Relaxed surfaces of La2PTe (R-3m)

Miller indices refer to the conventional cell with roughly a = 4.4 Å, c = 22.1 Å. A slab's termination, or an adsorbate's site, needn't be the most stable one. Unless it was free, the lattice is the bulk crystal's, which may come from another functional.

A (10-14) slab (6 La, 3 P and 3 Te atoms), relaxed in RPBE:
12
Lattice="4.4014 0 0 0 9.0691 0 0 0 22.2447" pbc="T T F"
Te 2.201 2.355 7.705
La 0 4.872 8.014
P 2.201 6.861 8.056
La 0 8.933 8.227
P 0 0 11.122
La 2.201 2.023 11.138
Te 0 4.535 11.122
La 2.201 7.046 11.106
La 0 0.136 14.018
P 2.201 2.208 14.188
La 0 4.197 14.231
Te 2.201 6.714 14.54

A (10-14) slab with H added as an adsorbate (1 H, 12 La, 6 P and 6 Te atoms), relaxed in RPBE with the first 14 atoms held:
25
Lattice="8.8028 0 0 0 9.0691 0 0 0 22.2447" pbc="T T F"
Te 2.201 2.355 6.455
Te 6.602 2.355 6.455
La 0 4.872 6.764
La 4.401 4.872 6.764
P 2.201 6.861 6.806
P 6.602 6.861 6.806
La 0 8.933 6.977
La 4.401 8.933 6.977
P 0 0 9.872
P 4.401 0 9.872
Te 0 4.535 9.872
Te 4.401 4.535 9.872
La 2.201 7.046 9.856
La 6.602 7.046 9.856
La 2.187 2.036 9.853
La 6.616 2.036 9.853
La 4.401 0.125 12.755
P 2.356 2.23 12.79
P 6.447 2.23 12.79
La 0 0.272 12.912
La 4.401 4.263 12.966
La 0 4.044 13.12
Te 2.148 6.727 13.291
Te 6.655 6.727 13.291
H 0 2.11 14.272

A (10-14) slab with H added as an adsorbate (1 H, 12 La, 6 P and 6 Te atoms), relaxed in RPBE with the first 14 atoms held:
25
Lattice="8.8028 0 0 0 9.0691 0 0 0 22.2447" pbc="T T F"
Te 2.201 2.355 6.455
Te 6.602 2.355 6.455
La 0 4.872 6.764
La 4.401 4.872 6.764
P 2.201 6.861 6.806
P 6.602 6.861 6.806
La 0 8.933 6.977
La 4.401 8.933 6.977
P 0 0 9.872
P 4.401 0 9.872
Te 0 4.535 9.872
Te 4.401 4.535 9.872
La 2.201 7.046 9.856
La 6.602 7.046 9.856
La 2.19 2.054 9.874
La 6.613 2.054 9.874
La 4.401 0.135 12.777
La 0 0.15 12.792
P 2.242 2.19 12.875
P 6.56 2.19 12.875
La 4.401 4.199 13.004
Te 2.213 6.751 13.245
Te 6.59 6.751 13.245
La 0 4.195 13.351
H 0 3.889 15.457

A (10-14) slab with H added as an adsorbate (1 H, 12 La, 6 P and 6 Te atoms), relaxed in RPBE with the first 14 atoms held:
25
Lattice="8.8028 0 0 0 9.0691 0 0 0 22.2447" pbc="T T F"
Te 2.201 2.355 6.455
Te 6.602 2.355 6.455
La 0 4.872 6.764
La 4.401 4.872 6.764
P 2.201 6.861 6.806
P 6.602 6.861 6.806
La 0 8.933 6.977
La 4.401 8.933 6.977
P 0 0 9.872
P 4.401 0 9.872
Te 0 4.535 9.872
Te 4.401 4.535 9.872
La 2.201 7.046 9.856
La 6.602 7.046 9.856
La 6.602 2 9.894
La 2.201 1.965 9.986
H 2.201 9.018 11.491
La 0.118 0.084 12.746
La 4.284 0.084 12.746
P 6.602 2.187 12.908
La 4.415 4.174 13.014
La 8.789 4.174 13.014
P 2.201 2.285 13.067
Te 6.602 6.724 13.291
Te 2.201 6.602 13.427

A (10-14) slab with CO added as an adsorbate (1 C, 12 La, 1 O, 6 P and 6 Te atoms), relaxed in RPBE with the first 14 atoms held:
26
Lattice="8.8028 0 0 0 9.0691 0 0 0 22.2447" pbc="T T F"
Te 2.201 2.355 6.455
Te 6.602 2.355 6.455
La 0 4.872 6.764
La 4.401 4.872 6.764
P 2.201 6.861 6.806
P 6.602 6.861 6.806
La 0 8.933 6.977
La 4.401 8.933 6.977
P 0 0 9.872
P 4.401 0 9.872
Te 0 4.535 9.872
Te 4.401 4.535 9.872
La 2.201 7.046 9.856
La 6.602 7.046 9.856
La 2.191 2.039 9.871
La 6.612 2.039 9.871
La 4.401 0.125 12.774
La 0 0.201 12.859
P 2.271 2.21 12.853
P 6.532 2.21 12.853
La 4.401 4.235 12.987
La 0 4.118 13.132
Te 2.192 6.725 13.259
Te 6.611 6.725 13.259
C 0 2.277 14.951
O 0 1.277 15.584

A (10-14) slab with CO added as an adsorbate (1 C, 12 La, 1 O, 6 P and 6 Te atoms), relaxed in RPBE with the first 14 atoms held:
26
Lattice="8.8028 0 0 0 9.0691 0 0 0 22.2447" pbc="T T F"
Te 2.201 2.355 6.455
Te 6.602 2.355 6.455
La 0 4.872 6.764
La 4.401 4.872 6.764
P 2.201 6.861 6.806
P 6.602 6.861 6.806
La 0 8.933 6.977
La 4.401 8.933 6.977
P 0 0 9.872
P 4.401 0 9.872
Te 0 4.535 9.872
Te 4.401 4.535 9.872
La 2.201 7.046 9.856
La 6.602 7.046 9.856
La 2.19 2.034 9.873
La 6.613 2.035 9.873
La 4.402 0.138 12.78
P 2.279 2.237 12.842
P 6.525 2.236 12.841
La 0 0.237 12.913
La 4.402 4.252 12.981
La 0 4.145 13.12
Te 2.191 6.728 13.26
Te 6.612 6.728 13.26
C 0.006 1.914 14.904
O 0.01 2.901 15.573
